Relaxed point defects in Sn2CPO6 (P21/c)

Each is one defect in a periodic cell, named by the atoms that it adds and removes. Nearby atoms may have rearranged, and its site needn't be the most stable one. Unless it was free, the lattice is the bulk crystal's, which may come from another functional.

O in place of one P atom (C16O97P15Sn32, charge +1), loosely relaxed in r2SCAN:
160
Lattice="9.5046 -5.8989 -0.1027 9.5046 5.8989 -0.1027 2.6075 0 22.0721" pbc="T T T"
O 11.907 -1.263 0.028
O 7.501 1.396 -0.043
C 11.644 -2.485 0.153
O 16.536 -1.087 0.186
O 2.632 -1.096 0.265
C 11.742 3.603 0.29
C 6.667 -2.452 0.509
O 7.251 -1.335 0.511
C 6.797 3.585 0.485
O 10.814 -2.962 0.976
O 10.919 3.2 1.144
O 5.97 3.114 1.303
O 5.952 -2.904 1.444
Sn 10.488 -5.117 1.538
Sn 15.154 0.7 1.482
Sn 10.489 0.907 1.472
Sn 5.794 0.76 1.604
O 17.055 0.913 2.373
O 12.319 1.03 2.468
O 7.611 0.93 2.637
O 2.838 1.004 2.557
O 9.642 -4.065 3.419
O 9.689 1.95 3.473
O 14.391 1.817 3.578
O 4.883 1.884 3.653
P 8.131 -4.373 3.758
P 12.864 1.59 3.795
Sn 10.354 -1.976 3.932
P 3.365 1.612 3.869
P 8.203 1.605 3.866
Sn 15.156 -2.016 3.993
Sn 10.434 3.966 3.998
O 7.532 -3.018 4.138
O 12.235 -2.924 4.07
Sn 5.639 -2.043 4.064
O 12.292 2.974 4.126
O 7.551 2.946 4.213
O 17.532 0.511 4.792
O 12.608 0.562 4.897
O 3.141 0.593 4.989
O 8.167 0.621 5.032
O 14.869 -2.483 6.028
O 10.125 -2.384 5.977
O 10.16 3.495 6.019
O 5.401 -2.462 6.137
O 5.828 -0.056 6.835
O 15.322 -0.097 6.753
O 10.563 -0.049 6.89
Sn 17.204 0.88 6.87
O 1.07 -0.039 6.954
Sn 12.456 0.888 6.99
P 14.69 -1.443 7.137
Sn 2.961 0.919 7.069
Sn 7.718 0.9 7.068
P 5.208 -1.406 7.225
P 9.937 -1.422 7.155
P 9.95 4.493 7.162
O 17.939 -1.138 7.294
O 8.422 -1.153 7.414
O 13.178 -1.147 7.38
O 3.689 -1.121 7.47
O 10.471 -2.091 8.426
O 15.231 -2.022 8.449
O 10.485 3.868 8.456
O 5.743 -1.947 8.556
Sn 12.279 -2.334 9.444
Sn 12.329 3.642 9.408
Sn 7.585 -2.35 9.454
Sn 7.572 3.598 9.5
O 16.861 -0.025 9.623
O 12.06 -0.058 9.713
O 7.505 -0.087 9.848
O 2.573 -0.017 9.821
C 11.116 -5.5 10.422
O 10.685 -4.32 10.423
C 15.916 0.382 10.35
O 15.474 1.56 10.363
C 11.188 0.371 10.512
C 6.551 0.34 10.555
O 6.16 1.533 10.605
O 10.822 1.574 10.598
O 10.884 -1.838 11.341
O 15.691 -1.804 11.28
C 15.248 -0.629 11.302
O 10.825 4.107 11.33
O 6.17 -1.874 11.362
C 5.796 -0.677 11.433
C 10.408 5.294 11.357
C 10.523 -0.638 11.469
O 14.301 -0.209 12.022
O 18.963 -0.169 11.962
O 4.853 -0.248 12.151
Sn 14.157 2.089 12.234
Sn 14.204 -3.873 12.333
O 9.676 -0.202 12.291
Sn 9.406 -3.78 12.357
Sn 9.459 2.122 12.363
O 11.278 -4.234 13.181
O 15.993 1.754 13.171
O 6.525 1.668 13.455
O 11.193 1.905 13.5
O 3.815 0.881 14.43
O 13.26 0.936 14.441
O 18.009 1.066 14.435
P 16.466 1.269 14.549
P 11.818 -4.658 14.554
O 8.489 0.906 14.733
Sn 18.721 -0.974 14.835
P 6.916 1.124 14.822
P 11.811 1.332 14.77
Sn 14.042 -1.076 14.878
O 15.92 -0.119 14.907
Sn 4.423 -1.138 15.005
O 20.639 -0.026 14.979
O 6.383 -0.28 15.12
O 11.133 -0.021 15.2
O 11.724 -3.494 15.53
O 16.069 2.328 15.585
Sn 9.32 -0.564 15.813
O 6.6 2.142 15.908
O 11.698 2.344 15.9
O 9.207 -2.414 16.273
O 13.787 -0.558 16.91
O 18.414 -0.573 16.888
O 4.259 -0.489 17.047
Sn 10.693 -3.498 17.353
O 8.727 0.23 17.601
O 13.918 -2.967 17.668
Sn 16.394 2.382 17.666
O 9.465 2.972 17.727
O 11.764 -1.723 17.889
O 14.38 3.141 17.866
P 13.303 -1.584 17.952
P 18.196 -1.649 17.959
Sn 6.256 1.967 17.994
Sn 11.375 2.069 18.006
O 16.685 -1.986 18.077
P 13.584 4.429 18.098
O 12.099 4.077 18.322
O 7.143 -1.282 18.489
O 8.537 -0.926 18.461
O 18.611 -1.08 19.333
O 13.727 -1.095 19.354
O 4.501 -0.764 19.534
Sn 15.633 -0.629 20.128
O 9.618 -2.733 20.237
Sn 20.339 -0.531 20.317
Sn 6.27 -0.588 20.44
Sn 9.989 -0.449 20.418
O 15.874 -2.892 20.516
O 15.796 3.104 20.545
O 10.986 3.083 20.827
O 8.008 -0.061 21.059
C 15.045 -3.436 21.284
C 9.408 -3.327 21.327
O 18.801 1.327 21.395
C 14.954 2.608 21.369
O 5.304 1.222 21.459
O 14.592 1.422 21.456
C 10.236 2.61 21.723

O in place of one P atom (C16O97P15Sn32, charge -1), loosely relaxed in r2SCAN:
160
Lattice="9.5046 -5.8989 -0.1027 9.5046 5.8989 -0.1027 2.6075 0 22.0721" pbc="T T T"
C 11.733 -2.528 0.187
O 12.079 -1.326 0.156
O 2.58 -1.136 0.181
O 16.597 -1.08 0.241
C 11.704 3.568 0.248
C 6.728 -2.401 0.445
O 7.322 -1.29 0.4
C 6.836 3.598 0.469
O 10.815 -2.993 0.926
O 10.889 3.176 1.117
O 5.98 3.087 1.245
O 6.048 -2.848 1.405
Sn 15.226 0.694 1.372
Sn 10.552 0.869 1.42
Sn 10.518 -5.141 1.459
Sn 5.846 0.757 1.464
O 17.09 0.923 2.324
O 12.354 1.048 2.441
O 2.866 1 2.494
O 7.655 0.971 2.524
O 9.664 -4.059 3.388
O 9.703 1.935 3.486
O 4.894 1.882 3.629
O 14.412 1.862 3.557
P 8.15 -4.352 3.71
P 3.375 1.605 3.815
P 8.198 1.608 3.799
P 12.892 1.616 3.767
Sn 10.36 -1.987 3.883
Sn 15.146 -2.012 3.925
O 12.243 -2.926 4.001
Sn 5.655 -2.012 4.022
Sn 10.42 3.955 3.994
O 7.555 -2.988 4.064
O 7.549 2.957 4.135
O 12.295 2.993 4.094
O 17.523 0.546 4.755
O 3.125 0.595 4.935
O 8.081 0.607 4.946
O 12.639 0.59 4.871
O 10.121 -2.374 5.929
O 14.881 -2.431 5.979
O 10.156 3.506 6.03
O 5.431 -2.449 6.091
O 15.327 -0.05 6.733
O 5.826 -0.054 6.844
O 10.566 -0.041 6.839
Sn 17.21 0.916 6.841
O 1.065 -0.025 6.946
Sn 2.975 0.905 7.037
Sn 7.714 0.903 7.017
Sn 12.448 0.912 6.965
P 9.923 -1.41 7.107
P 14.69 -1.401 7.097
P 5.183 -1.409 7.188
P 9.938 4.513 7.166
O 8.414 -1.127 7.344
O 13.179 -1.107 7.329
O 17.926 -1.102 7.27
O 3.667 -1.121 7.364
O 10.452 -2.083 8.377
O 15.222 -1.988 8.408
O 5.671 -1.985 8.524
O 10.443 3.896 8.475
Sn 7.449 -2.313 9.549
Sn 12.226 -2.277 9.459
Sn 7.526 3.641 9.529
Sn 12.217 3.574 9.537
O 7.327 -0.022 9.746
O 12.04 -0.017 9.692
O 16.81 0.035 9.665
O 2.57 0.011 9.791
C 11.162 -5.446 10.437
C 11.12 0.445 10.437
C 15.88 0.451 10.413
O 10.753 -4.258 10.481
C 6.422 0.429 10.502
O 10.771 1.641 10.506
O 15.458 1.63 10.478
O 6.052 1.626 10.571
O 10.786 -1.767 11.269
O 15.62 -1.763 11.27
C 10.38 -0.573 11.338
C 15.208 -0.579 11.343
O 6.074 -1.775 11.358
C 5.708 -0.576 11.426
O 10.904 4.167 11.363
C 10.494 5.352 11.4
O 9.431 -0.184 12.063
O 14.288 -0.185 12.113
O 19.088 -0.112 12.057
O 4.798 -0.139 12.182
Sn 14.09 -3.775 12.369
Sn 9.356 -3.729 12.411
Sn 13.993 2.025 12.51
Sn 9.232 2.008 12.677
O 11.187 -3.988 13.372
O 15.879 1.843 13.37
O 11.099 1.581 13.51
O 6.389 1.914 13.464
O 17.991 1.035 14.395
O 13.221 0.887 14.504
O 3.742 0.976 14.458
O 8.453 1.109 14.523
P 11.758 -4.585 14.667
P 16.477 1.312 14.68
Sn 18.724 -0.988 14.824
P 6.942 1.284 14.761
P 11.708 1.15 14.851
Sn 14.045 -1.094 15.019
Sn 4.473 -1.032 15.006
O 6.342 -0.1 15.026
O 20.599 -0.01 14.957
O 15.894 -0.045 15.084
O 11.153 -0.146 15.437
Sn 9.302 -1.397 15.462
O 11.676 -3.539 15.773
O 11.601 2.321 15.84
O 16.327 2.386 15.755
O 6.648 2.258 15.914
O 18.473 -0.616 16.892
O 4.207 -0.454 17.043
O 8.507 -0.066 17.031
O 9.332 -2.834 17.129
O 13.809 -0.677 17.054
Sn 11.048 -3.794 17.791
O 14.099 -3.073 17.829
Sn 17.015 2.306 17.784
O 9.465 2.907 17.774
Sn 11.51 2.087 17.938
O 13.979 3.067 17.86
P 18.275 -1.675 17.989
Sn 6.476 1.909 17.963
P 13.467 -1.704 18.144
P 13.44 4.45 18.073
O 16.753 -1.969 18.176
O 11.946 -1.923 18.24
O 8.393 -0.6 18.282
O 11.895 4.312 18.338
O 7.057 -1.444 18.431
O 18.735 -1.067 19.33
O 13.981 -1.171 19.495
O 4.419 -0.763 19.514
O 9.623 -2.741 20.163
Sn 15.89 -0.711 20.214
Sn 9.913 -0.454 20.22
Sn 11.07 5.357 20.24
Sn 6.245 -0.704 20.29
O 15.758 3.02 20.522
O 16.049 -2.976 20.636
O 11.087 3.1 20.843
O 7.966 -0.235 20.994
C 15.127 -3.49 21.318
C 9.42 -3.3 21.278
O 5.292 1.191 21.414
O 18.779 1.366 21.361
C 14.938 2.546 21.372
O 14.627 1.35 21.527
C 10.264 2.632 21.669
O 10.049 1.405 21.874

O in place of one P atom (C16O97P15Sn32, charge -3), relaxed in r2SCAN:
160
Lattice="9.5046 -5.8989 -0.1027 9.5046 5.8989 -0.1027 2.6075 0 22.0721" pbc="T T T"
O 11.932 -1.152 0.289
O 16.649 -1.201 0.331
C 11.596 -2.36 0.391
O 7.205 -1.204 0.421
C 11.493 3.512 0.429
C 6.844 -2.408 0.477
O 2.407 -1.211 0.538
C 6.765 3.505 0.465
O 10.758 -2.835 1.202
Sn 15.273 0.729 1.234
O 5.867 3.021 1.212
O 10.566 3.038 1.16
Sn 10.579 -5.2 1.25
O 5.956 -2.875 1.25
Sn 5.769 0.666 1.326
Sn 10.441 0.727 1.297
O 17.014 0.922 2.375
O 7.525 0.98 2.426
O 12.224 0.989 2.371
O 2.801 0.933 2.507
O 14.275 1.863 3.465
O 9.545 -4.044 3.556
O 4.81 1.837 3.644
O 9.545 1.855 3.555
P 8.029 1.574 3.742
P 12.762 1.583 3.675
P 8.04 -4.348 3.766
P 3.296 1.549 3.817
Sn 5.506 -2.035 3.948
Sn 10.27 -2.043 3.903
Sn 15.001 -2.039 3.851
Sn 10.241 3.883 3.909
O 12.157 -2.987 4.018
O 12.137 2.946 4.012
O 7.385 -2.996 4.09
O 7.4 2.938 4.067
O 17.351 0.54 4.804
O 12.556 0.567 4.807
O 3.059 0.539 4.948
O 7.799 0.554 4.865
O 5.291 -2.402 6.043
O 10.097 -2.399 6.007
O 14.834 -2.388 5.953
O 10.07 3.516 6.013
O 10.477 -0.006 6.792
O 15.236 -0.006 6.757
O 0.976 -0.01 6.942
O 5.728 -0.034 6.866
Sn 7.618 0.915 6.938
Sn 12.376 0.932 6.879
Sn 17.133 0.926 6.858
Sn 2.879 0.919 7.017
P 9.863 -1.376 7.116
P 14.612 -1.375 7.075
P 9.862 4.518 7.147
P 5.096 -1.399 7.178
O 8.343 -1.109 7.319
O 13.095 -1.096 7.284
O 17.849 -1.101 7.275
O 3.587 -1.106 7.42
O 15.136 -1.965 8.391
O 10.382 -1.945 8.444
O 5.635 -2.013 8.478
O 10.386 3.912 8.456
Sn 7.448 -2.289 9.482
Sn 12.188 -2.251 9.459
Sn 7.455 3.645 9.492
Sn 12.178 3.632 9.505
O 16.794 0.035 9.638
O 7.283 0.018 9.665
O 12.087 0.027 9.694
O 2.511 0.062 9.772
C 11.096 -5.389 10.411
O 10.688 -4.204 10.446
C 6.397 0.461 10.447
C 11.137 0.489 10.399
C 15.891 0.48 10.406
O 10.76 1.679 10.425
O 6.011 1.652 10.528
O 15.506 1.668 10.476
O 6.122 -1.74 11.331
O 10.822 -1.702 11.287
O 15.582 -1.728 11.251
C 10.388 -0.517 11.306
C 15.212 -0.532 11.347
O 10.853 4.223 11.33
C 5.728 -0.551 11.394
C 10.429 5.404 11.371
O 9.405 -0.127 11.983
O 19.017 -0.076 12.028
O 14.33 -0.111 12.145
O 4.821 -0.132 12.162
Sn 14.075 -3.791 12.4
Sn 9.319 -3.707 12.524
Sn 9.256 2.066 12.612
Sn 14.054 2.114 12.571
O 11.22 -4.064 13.34
O 11.151 1.571 13.406
O 6.404 1.949 13.448
O 15.936 1.91 13.435
O 3.789 0.906 14.412
O 18.059 1.09 14.399
O 8.509 1.177 14.433
O 13.276 0.998 14.492
P 11.813 -4.654 14.63
P 11.727 1.162 14.774
P 7.017 1.378 14.752
P 16.561 1.446 14.774
Sn 18.706 -0.954 14.912
O 20.641 -0.057 14.949
Sn 14.14 -0.977 15.027
Sn 4.642 -1.07 15.133
O 6.418 0.012 15.09
O 15.965 0.094 15.204
O 11.259 -0.197 15.282
Sn 9.398 -1.448 15.5
O 11.765 -3.584 15.72
O 11.493 2.301 15.766
O 16.515 2.538 15.802
O 6.792 2.404 15.87
O 8.752 0.067 16.868
O 13.783 -0.573 17.044
O 18.568 -0.467 16.953
O 4.231 -0.44 17.09
O 9.59 -2.754 17.235
O 13.821 2.997 17.606
Sn 11.247 -3.909 17.733
O 14.254 -2.939 17.807
Sn 11.587 2.122 17.902
O 9.519 3.072 17.861
Sn 6.674 2.048 17.975
P 13.545 -1.624 18.133
P 18.376 -1.491 18.092
O 7.167 -1.261 18.062
O 8.485 -0.463 18.119
P 13.525 4.4 18.102
Sn 7.818 -3.357 18.23
O 12.035 -1.961 18.236
O 16.851 -1.761 18.317
O 11.977 4.327 18.456
O 18.887 -0.852 19.397
O 4.727 -1.055 19.48
O 13.983 -1.031 19.481
Sn 10.334 -1.036 19.944
O 8.633 -2.2 20.048
Sn 6.781 -0.867 20.29
Sn 15.854 -0.643 20.328
Sn 11.27 5.221 20.392
O 15.764 -2.898 20.716
O 15.667 2.917 20.75
O 10.949 2.976 20.785
O 11.105 -2.995 20.884
C 14.891 -3.351 21.509
C 14.759 2.524 21.514
C 10.168 -3.408 21.624
O 9.707 1.325 21.638
O 14.34 1.33 21.559
O 19.309 1.286 21.617
C 10.069 2.529 21.567
O 5.04 1.345 21.697

O in place of one P atom (C16O97P15Sn32, charge -5), loosely relaxed in r2SCAN:
160
Lattice="9.5046 -5.8989 -0.1027 9.5046 5.8989 -0.1027 2.6075 0 22.0721" pbc="T T T"
O 11.988 -1.097 0.216
C 11.657 -2.307 0.336
O 16.718 -1.165 0.435
C 6.855 3.528 0.445
C 11.76 3.642 0.413
O 2.617 -1.064 0.549
C 6.892 -2.594 0.69
O 7.549 -1.547 0.902
Sn 6.02 0.337 0.898
O 5.869 2.976 0.988
O 10.824 -2.785 1.148
Sn 10.613 0.837 1.116
O 10.821 3.135 1.109
Sn 10.694 -5.22 1.177
Sn 15.284 0.484 1.273
O 5.919 -3.008 1.385
O 17.045 0.875 2.37
O 12.293 0.981 2.379
O 7.559 0.853 2.46
O 2.857 0.982 2.49
O 9.589 1.849 3.521
O 9.557 -4.055 3.558
O 14.284 1.816 3.616
P 8.082 1.493 3.713
P 12.764 1.567 3.709
P 8.057 -4.377 3.755
Sn 15.057 -2.133 3.83
P 3.282 1.56 3.836
O 4.799 1.81 3.813
Sn 5.52 -2.072 3.922
Sn 10.239 -2.035 3.864
Sn 10.231 3.858 3.883
O 12.13 -2.976 4.027
O 12.132 2.934 4.023
O 7.391 -3.034 4.088
O 7.431 2.853 4.068
O 12.466 0.542 4.82
O 17.372 0.519 4.808
O 2.942 0.525 4.929
O 7.924 0.517 4.9
O 10.031 -2.353 5.997
O 14.911 -2.337 5.964
O 10.034 3.535 6.009
O 5.35 -2.391 6.082
O 15.217 0.056 6.785
Sn 17.137 0.96 6.846
O 5.715 0.008 6.855
O 10.46 0.008 6.854
Sn 12.359 0.929 6.874
Sn 7.622 0.958 6.918
O 0.955 -0.004 6.968
Sn 2.86 0.914 6.983
P 9.835 -1.367 7.139
P 14.614 -1.329 7.066
P 5.109 -1.368 7.178
O 13.084 -1.092 7.221
P 9.825 4.524 7.15
O 17.822 -1.077 7.287
O 3.585 -1.102 7.39
O 8.326 -1.072 7.396
O 10.377 -1.986 8.438
O 15.088 -1.902 8.411
O 5.62 -1.926 8.518
O 10.356 3.903 8.453
Sn 12.193 -2.3 9.434
Sn 12.178 3.588 9.432
Sn 7.413 -2.177 9.551
Sn 7.356 3.681 9.573
O 12.112 -0.026 9.667
O 7.219 0.122 9.712
O 16.76 0.091 9.675
O 2.517 0.019 9.757
O 10.75 1.617 10.346
C 11.119 -5.446 10.422
C 11.15 0.435 10.356
C 6.277 0.566 10.432
C 15.827 0.567 10.39
O 15.459 1.76 10.425
O 10.719 -4.259 10.497
O 5.863 1.746 10.459
O 10.85 -1.75 11.265
O 15.454 -1.628 11.254
C 10.412 -0.568 11.277
C 15.085 -0.426 11.31
O 10.872 4.155 11.311
O 6.048 -1.621 11.352
C 5.593 -0.449 11.373
C 10.457 5.336 11.368
O 9.424 -0.18 11.948
O 19.047 -0.146 12.032
O 14.162 0.009 12.049
O 4.636 -0.065 12.094
Sn 9.281 -3.811 12.522
Sn 13.892 -3.745 12.534
Sn 9.216 2.013 12.511
Sn 13.963 2.239 12.596
O 11.134 1.648 13.28
O 6.288 1.846 13.394
O 15.871 1.913 13.386
O 11.125 -4.043 13.453
O 17.939 0.953 14.296
O 8.462 1.192 14.326
O 13.268 1.188 14.434
O 3.712 0.996 14.506
P 11.688 1.101 14.62
P 11.707 -4.686 14.733
P 16.435 1.273 14.674
P 6.999 1.433 14.704
O 11.47 -0.382 14.837
Sn 18.675 -1.061 14.871
Sn 13.722 -1.023 14.905
O 15.786 -0.056 15.016
O 11.112 5.725 14.986
Sn 4.66 -1.034 15.274
O 6.414 0.142 15.288
O 11.214 2.012 15.74
O 6.86 2.569 15.726
O 16.402 2.303 15.79
O 11.54 -3.736 15.9
Sn 8.896 -1.428 16.679
O 13.459 -0.696 16.94
O 18.469 -0.385 16.865
O 4.215 -0.323 17.168
O 14 3.131 17.347
O 9.228 -3.348 17.624
O 14.301 -2.964 17.607
O 9.39 3.138 17.605
Sn 6.707 2.113 17.819
Sn 11.144 1.866 17.885
Sn 16.643 2.141 17.945
Sn 11.063 -4.117 17.959
P 18.331 -1.434 17.988
O 9.336 0.592 18.047
P 13.469 4.361 18.045
P 13.491 -1.75 18.06
O 7.296 -1.678 18.13
O 10.171 -0.646 18.217
O 11.902 4.272 18.24
O 16.811 -1.699 18.255
O 12.083 -2.261 18.411
O 14.07 -1.077 19.315
O 18.931 -0.919 19.289
O 4.491 -1.228 19.539
Sn 6.933 -0.542 19.882
Sn 11.47 5.267 20.127
Sn 15.926 -0.624 20.183
Sn 10.822 -0.744 20.311
O 10.461 -3.005 20.566
O 15.792 -2.879 20.624
O 11.201 3.123 20.845
O 16.054 3.105 20.824
O 8.834 -0.588 20.891
C 14.947 -3.307 21.455
O 18.977 1.212 21.514
O 14.679 1.484 21.538
C 15.111 2.686 21.521
C 9.845 -3.484 21.552
O 5.102 1.388 21.673
C 10.381 2.636 21.665
O 10.276 1.396 21.866

O in place of one P atom (C16O97P15Sn32, charge -2, atomic moments summing to 0.8 μB), loosely relaxed in r2SCAN:
160
Lattice="9.5046 -5.8989 -0.1027 9.5046 5.8989 -0.1027 2.6075 0 22.0721" pbc="T T T"
O 2.675 -1.257 0.11
C 11.733 3.484 0.237
C 11.612 -2.454 0.314
O 11.952 -1.255 0.274
O 16.566 -1.109 0.326
C 6.693 -2.376 0.477
O 7.243 -1.247 0.464
C 6.757 3.576 0.486
O 10.718 -2.946 1.072
O 10.885 3.155 1.106
O 5.864 3.055 1.212
Sn 10.62 -5.191 1.268
Sn 15.219 0.685 1.34
O 5.966 -2.847 1.395
Sn 5.787 0.698 1.377
Sn 10.491 0.815 1.424
O 17.057 0.919 2.319
O 12.301 1.018 2.438
O 2.869 0.955 2.477
O 7.579 0.992 2.475
O 9.618 -4.086 3.458
O 9.632 1.912 3.487
O 14.358 1.849 3.557
P 8.11 -4.376 3.716
O 4.863 1.848 3.657
P 3.345 1.563 3.806
P 8.122 1.6 3.763
P 12.843 1.587 3.759
Sn 10.299 -2.053 3.874
Sn 15.078 -2.036 3.898
O 12.198 -2.975 3.991
Sn 5.611 -2.037 4.008
Sn 10.364 3.932 3.973
O 7.493 -3.015 4.074
O 12.229 2.95 4.11
O 7.486 2.953 4.11
O 17.434 0.511 4.753
O 3.084 0.547 4.924
O 12.609 0.549 4.862
O 7.977 0.588 4.902
O 10.103 -2.396 5.959
O 14.872 -2.418 5.975
O 10.115 3.495 6.029
O 5.409 -2.451 6.1
O 5.797 -0.052 6.848
O 10.534 -0.041 6.83
O 15.292 -0.035 6.754
Sn 17.187 0.915 6.825
O 1.036 -0.033 6.939
Sn 12.422 0.906 6.937
Sn 2.944 0.893 7.012
Sn 7.688 0.905 6.977
P 9.905 -1.413 7.116
P 14.667 -1.396 7.094
P 5.167 -1.412 7.195
P 9.906 4.506 7.16
O 13.152 -1.115 7.318
O 17.897 -1.105 7.274
O 3.65 -1.13 7.386
O 8.394 -1.128 7.356
O 10.441 -2.049 8.404
O 15.195 -1.985 8.408
O 5.673 -1.975 8.532
O 10.423 3.901 8.47
Sn 7.477 -2.276 9.531
Sn 12.24 -2.275 9.45
Sn 7.496 3.642 9.537
Sn 12.216 3.578 9.498
O 16.824 0.042 9.647
O 7.318 0.023 9.731
O 12.076 -0.012 9.676
O 2.577 0.015 9.784
C 11.174 -5.443 10.436
C 11.141 0.45 10.401
C 15.902 0.481 10.393
O 10.76 1.638 10.426
O 10.774 -4.253 10.494
C 6.422 0.466 10.504
O 15.507 1.669 10.453
O 6.042 1.658 10.585
O 10.848 -1.746 11.285
O 15.602 -1.722 11.264
C 10.422 -0.559 11.331
C 15.207 -0.531 11.323
O 10.903 4.164 11.342
O 6.129 -1.739 11.369
C 5.74 -0.547 11.442
C 10.497 5.35 11.387
O 19.088 -0.117 12.042
O 9.469 -0.169 12.052
O 14.287 -0.113 12.079
O 4.837 -0.129 12.217
Sn 9.4 -3.751 12.462
Sn 14.084 -3.78 12.459
Sn 14.068 2.115 12.488
Sn 9.267 2.034 12.619
O 15.96 1.857 13.33
O 11.248 -4.061 13.39
O 11.185 1.63 13.383
O 6.401 1.911 13.523
O 13.322 1.006 14.436
O 18.048 1.03 14.38
O 3.797 0.956 14.531
O 8.531 1.203 14.501
P 11.798 -4.633 14.711
P 11.775 1.128 14.71
P 16.527 1.31 14.652
P 7.041 1.391 14.826
Sn 18.749 -1.009 14.86
Sn 14.039 -1.038 14.968
O 15.937 -0.055 15.015
O 20.647 -0.061 14.989
Sn 4.655 -1.026 15.149
O 11.35 -0.287 15.097
O 6.467 0.033 15.262
Sn 9.404 -1.319 15.662
O 16.368 2.365 15.735
O 11.671 -3.568 15.794
O 11.503 2.179 15.786
O 6.82 2.426 15.941
O 18.469 -0.561 16.899
O 13.773 -0.587 16.994
O 4.18 -0.505 17.127
O 9.701 0.249 17.135
O 9.4 -2.797 17.238
O 14.128 -2.967 17.789
Sn 17.053 2.23 17.776
O 13.594 2.939 17.767
O 9.447 2.982 17.763
Sn 11.103 -3.779 17.854
Sn 11.349 1.916 17.866
P 18.288 -1.597 18.02
Sn 6.503 1.974 17.994
P 13.478 -1.609 18.105
P 13.297 4.373 18.109
O 11.96 -1.856 18.226
O 16.766 -1.893 18.251
O 6.869 -1.799 18.266
O 8.917 0.111 18.279
O 11.775 4.444 18.42
O 13.99 -1.038 19.438
O 18.756 -0.988 19.352
O 4.421 -1.011 19.572
Sn 6.372 -1.154 20.029
Sn 9.886 -0.443 20.095
O 9.741 -2.754 20.213
Sn 15.892 -0.715 20.246
Sn 11.117 5.372 20.27
O 15.811 -2.956 20.65
O 15.836 2.714 20.613
O 7.928 -0.328 20.839
O 11.036 3.099 20.875
C 9.483 -3.288 21.329
C 14.948 -3.432 21.437
O 18.852 1.375 21.418
C 14.918 2.377 21.427
O 14.483 1.221 21.57
O 5.131 1.254 21.62
C 10.175 2.63 21.652
O 9.9 1.398 21.783
